Relaxed structures: I4/mmm ZrH2(101) on P42/mnm ZnF2(101)

8 cells of ZrH2(101) on 3 of ZnF2(101), with [10-1] along [10-1]; the film is strained by +0.1% and −0.5% in the plane and +0.2% along its normal. The learned potential PET-MAD placed the film on the substrate, for up to three pairs of terminations. DFT then relaxed up to 6 Å on each side of the interface, with the rest of the substrate held and the rest of the film rigid, and the same atoms of each slab alone.

The interface (84 F, 64 H, 42 Zn and 32 Zr atoms), relaxed in r2SCAN+rVV10:
222
Lattice="0 5.6338 0 -14.0489 0 0 0 0 43.2" pbc="T T F"
F -13.109 0.797 7.263
F -8.426 0.797 7.263
F -3.743 0.797 7.263
F -12.651 3.614 7.262
F -7.968 3.614 7.262
F -3.285 3.614 7.262
Zn -11.854 2.051 8.048
Zn -7.171 2.051 8.048
Zn -2.488 2.051 8.048
Zn -13.906 4.866 8.051
Zn -9.223 4.866 8.051
Zn -4.54 4.866 8.051
F -10.78 0.369 8.721
F -6.097 0.369 8.721
F -1.414 0.369 8.721
F -10.294 3.182 8.721
F -5.611 3.182 8.721
F -0.928 3.182 8.721
F -12.625 1.882 9.892
F -7.942 1.882 9.892
F -3.259 1.882 9.892
F -13.132 4.696 9.893
F -8.449 4.696 9.893
F -3.766 4.696 9.893
Zn -11.674 0.238 10.587
Zn -6.991 0.238 10.587
Zn -2.308 0.238 10.587
Zn -9.402 3.054 10.589
Zn -4.719 3.054 10.589
Zn -0.036 3.054 10.589
F -10.284 1.421 11.382
F -5.601 1.421 11.382
F -0.918 1.421 11.382
F -10.79 4.24 11.381
F -6.107 4.24 11.381
F -1.424 4.24 11.381
F -12.631 0.152 12.412
F -7.948 0.152 12.412
F -3.265 0.152 12.412
F -13.125 2.969 12.412
F -8.443 2.969 12.412
F -3.759 2.969 12.412
Zn -9.366 1.331 13.201
Zn -4.683 1.331 13.201
Zn 0 1.331 13.201
Zn -11.707 4.148 13.201
Zn -7.024 4.148 13.201
Zn -2.341 4.148 13.201
F -10.784 2.51 13.989
F -6.101 2.51 13.989
F -1.418 2.51 13.989
F -10.289 5.327 13.989
F -5.606 5.327 13.989
F -0.923 5.327 13.989
F -13.125 1.228 15.016
F -8.443 1.228 15.016
F -3.759 1.228 15.016
F -12.631 4.045 15.016
F -7.948 4.045 15.016
F -3.265 4.045 15.016
Zn -11.707 2.407 15.804
Zn -7.024 2.407 15.804
Zn -2.341 2.407 15.804
Zn -9.366 5.224 15.804
Zn -4.683 5.224 15.804
Zn 0 5.224 15.804
F -10.784 0.769 16.592
F -6.101 0.769 16.592
F -1.418 0.769 16.592
F -10.289 3.585 16.592
F -5.606 3.585 16.592
F -0.923 3.585 16.592
F -12.631 2.304 17.619
F -7.948 2.304 17.619
F -3.265 2.304 17.619
F -13.125 5.121 17.619
F -8.443 5.121 17.619
F -3.759 5.121 17.619
Zn -11.707 0.665 18.407
Zn -7.024 0.665 18.407
Zn -2.341 0.665 18.407
Zn -9.366 3.482 18.407
Zn -4.683 3.482 18.407
Zn 0 3.482 18.407
F -10.289 1.844 19.196
F -5.606 1.844 19.196
F -0.923 1.844 19.196
F -10.784 4.661 19.196
F -6.101 4.661 19.196
F -1.418 4.661 19.196
F -12.678 0.449 20.214
F -8.01 0.621 20.172
F -3.261 0.587 20.247
F -13.098 3.257 20.208
F -8.405 3.432 20.184
F -3.742 3.35 20.241
Zn -4.721 1.715 21.035
Zn -9.451 1.854 20.963
Zn -11.714 4.465 21.019
Zn -2.342 4.617 21.018
Zn -6.973 4.683 20.952
Zn -14.017 1.635 21.062
F -10.413 0.193 21.798
F -5.689 0.246 21.82
F -6.016 3.032 21.808
F -1.343 2.98 21.75
F -10.716 3.039 21.889
F -1.032 0.171 21.994
F -8.456 1.731 22.668
F -12.864 4.288 22.725
F -3.495 4.322 22.749
F -7.963 4.566 22.656
F -12.973 1.474 22.89
F -3.74 1.509 23.023
Zn -9.347 0.131 23.424
Zn -2.336 2.755 23.404
Zn -7.111 2.957 23.424
Zn -13.805 5.504 23.995
Zn -12.423 2.89 24.157
Zn -3.959 5.535 24.252
F -0.967 1.72 24.396
F -1.648 4.334 24.399
F -10.539 1.304 24.518
F -5.868 4.12 24.485
F -7.146 1.517 24.722
F -9.201 4.346 24.732
H -3.722 3.264 25.779
H -12.566 0.627 25.873
H -2.092 0.642 26.093
H -10.854 3.549 26.117
H -0.289 3.457 26.118
H -9.024 0.671 26.231
H -5.531 0.676 26.15
H -7.376 3.461 26.231
Zr -0.289 1.506 26.491
Zr -2.061 4.341 26.539
Zr -10.88 1.603 26.595
Zr -5.507 4.34 26.56
Zr -12.661 4.388 26.638
Zr -3.777 1.486 26.79
Zr -7.289 1.55 26.821
Zr -9.093 4.394 26.837
H -2.004 2.402 27.326
H -0.339 5.238 27.344
H -12.623 2.414 27.364
H -9.104 2.411 27.405
H -5.514 2.436 27.389
H -7.24 5.198 27.4
H -3.793 5.156 27.398
H -10.885 5.29 27.361
H -10.866 1.4 28.736
H -0.297 1.394 28.665
H -12.612 4.21 28.74
H -5.531 4.199 28.733
H -2.029 4.197 28.686
H -3.789 1.365 28.801
H -7.295 1.371 28.874
H -9.092 4.192 28.881
Zr -2.018 2.26 29.444
Zr -0.306 5.09 29.434
Zr -9.098 2.235 29.499
Zr -12.608 2.274 29.453
Zr -5.538 2.275 29.511
Zr -3.781 5.042 29.477
Zr -10.864 5.1 29.488
Zr -7.29 5.051 29.503
H -0.293 3.127 30.146
H -12.616 0.309 30.155
H -9.069 0.27 30.183
H -5.526 0.286 30.167
H -2.043 0.293 30.155
H -10.855 3.117 30.168
H -7.322 3.089 30.183
H -3.766 3.099 30.167
H -12.576 1.979 31.538
H -9.064 1.979 31.538
H -5.552 1.979 31.538
H -2.04 1.979 31.538
H -10.82 4.796 31.538
H -7.308 4.796 31.538
H -3.796 4.796 31.538
H -0.283 4.796 31.538
Zr -12.576 0.027 32.223
Zr -9.064 0.027 32.223
Zr -5.551 0.027 32.223
Zr -2.039 0.027 32.223
Zr -10.82 2.844 32.223
Zr -7.308 2.844 32.223
Zr -3.795 2.844 32.223
Zr -0.283 2.844 32.223
H -10.818 0.88 32.986
H -7.305 0.88 32.986
H -3.793 0.88 32.986
H -0.281 0.88 32.986
H -12.574 3.697 32.986
H -9.061 3.697 32.986
H -5.549 3.697 32.986
H -2.037 3.697 32.986
H -10.812 2.596 34.354
H -7.299 2.596 34.354
H -3.787 2.596 34.354
H -0.275 2.596 34.354
H -12.568 5.413 34.354
H -9.056 5.413 34.354
H -5.543 5.413 34.354
H -2.031 5.413 34.354
Zr -10.81 0.628 35.017
Zr -7.297 0.628 35.017
Zr -3.785 0.628 35.017
Zr -0.273 0.628 35.017
Zr -12.566 3.445 35.017
Zr -9.053 3.445 35.017
Zr -5.541 3.445 35.017
Zr -2.029 3.445 35.017
H -12.563 1.531 35.888
H -9.051 1.531 35.888
H -5.539 1.531 35.888
H -2.027 1.531 35.888
H -10.807 4.348 35.888
H -7.295 4.348 35.888
H -3.783 4.348 35.888
H -0.271 4.348 35.888

The strained slab of I4/mmm ZrH2(101) alone (64 H and 32 Zr atoms), relaxed in r2SCAN+rVV10:
96
Lattice="0 5.6338 0 -14.0489 0 0 0 0 24" pbc="T T F"
H -12.538 0.789 7.008
H -9.026 0.788 7.008
H -5.514 0.788 7.008
H -2.002 0.789 7.008
H -10.782 3.606 7.008
H -7.27 3.605 7.007
H -3.758 3.606 7.008
H -0.246 3.606 7.008
Zr -10.782 1.696 7.871
Zr -7.27 1.696 7.871
Zr -3.758 1.696 7.871
Zr -0.245 1.697 7.872
Zr -12.538 4.514 7.872
Zr -9.026 4.513 7.871
Zr -5.514 4.513 7.871
Zr -2.002 4.514 7.872
H -12.538 2.544 8.501
H -9.025 2.543 8.501
H -5.514 2.543 8.501
H -2.002 2.544 8.501
H -10.781 5.36 8.501
H -7.27 5.36 8.501
H -3.758 5.36 8.501
H -0.245 5.361 8.501
H -10.777 1.425 9.879
H -7.265 1.425 9.878
H -3.754 1.425 9.879
H -0.241 1.425 9.879
H -12.534 4.241 9.879
H -9.021 4.242 9.878
H -5.51 4.242 9.878
H -1.997 4.242 9.879
Zr -12.533 2.26 10.618
Zr -9.021 2.261 10.619
Zr -5.509 2.261 10.618
Zr -1.996 2.26 10.619
Zr -10.777 5.077 10.618
Zr -7.265 5.078 10.618
Zr -3.753 5.077 10.619
Zr -0.24 5.077 10.618
H -12.532 0.293 11.309
H -9.02 0.294 11.309
H -5.508 0.294 11.309
H -1.996 0.293 11.309
H -10.776 3.11 11.309
H -7.264 3.111 11.309
H -3.752 3.11 11.309
H -0.24 3.11 11.309
H -12.526 1.958 12.676
H -9.014 1.958 12.676
H -5.501 1.958 12.676
H -1.989 1.958 12.676
H -10.77 4.775 12.676
H -7.258 4.775 12.676
H -3.745 4.775 12.676
H -0.233 4.775 12.676
Zr -12.525 0.006 13.36
Zr -9.013 0.006 13.36
Zr -5.501 0.006 13.36
Zr -1.989 0.006 13.36
Zr -10.769 2.823 13.36
Zr -7.257 2.823 13.36
Zr -3.745 2.823 13.36
Zr -0.233 2.823 13.36
H -10.767 0.859 14.124
H -7.255 0.859 14.124
H -3.743 0.859 14.124
H -0.23 0.859 14.124
H -12.523 3.675 14.124
H -9.011 3.675 14.124
H -5.499 3.675 14.124
H -1.986 3.675 14.124
H -10.761 2.575 15.491
H -7.249 2.575 15.491
H -3.737 2.575 15.491
H -0.225 2.575 15.491
H -12.517 5.391 15.491
H -9.005 5.391 15.491
H -5.493 5.391 15.491
H -1.981 5.391 15.491
Zr -10.759 0.607 16.155
Zr -7.247 0.607 16.155
Zr -3.735 0.607 16.155
Zr -0.223 0.607 16.155
Zr -12.515 3.424 16.155
Zr -9.003 3.424 16.155
Zr -5.491 3.424 16.155
Zr -1.979 3.424 16.155
H -12.513 1.51 17.025
H -9.001 1.51 17.025
H -5.488 1.51 17.025
H -1.976 1.51 17.025
H -10.757 4.327 17.025
H -7.244 4.327 17.025
H -3.732 4.327 17.025
H -0.22 4.327 17.025
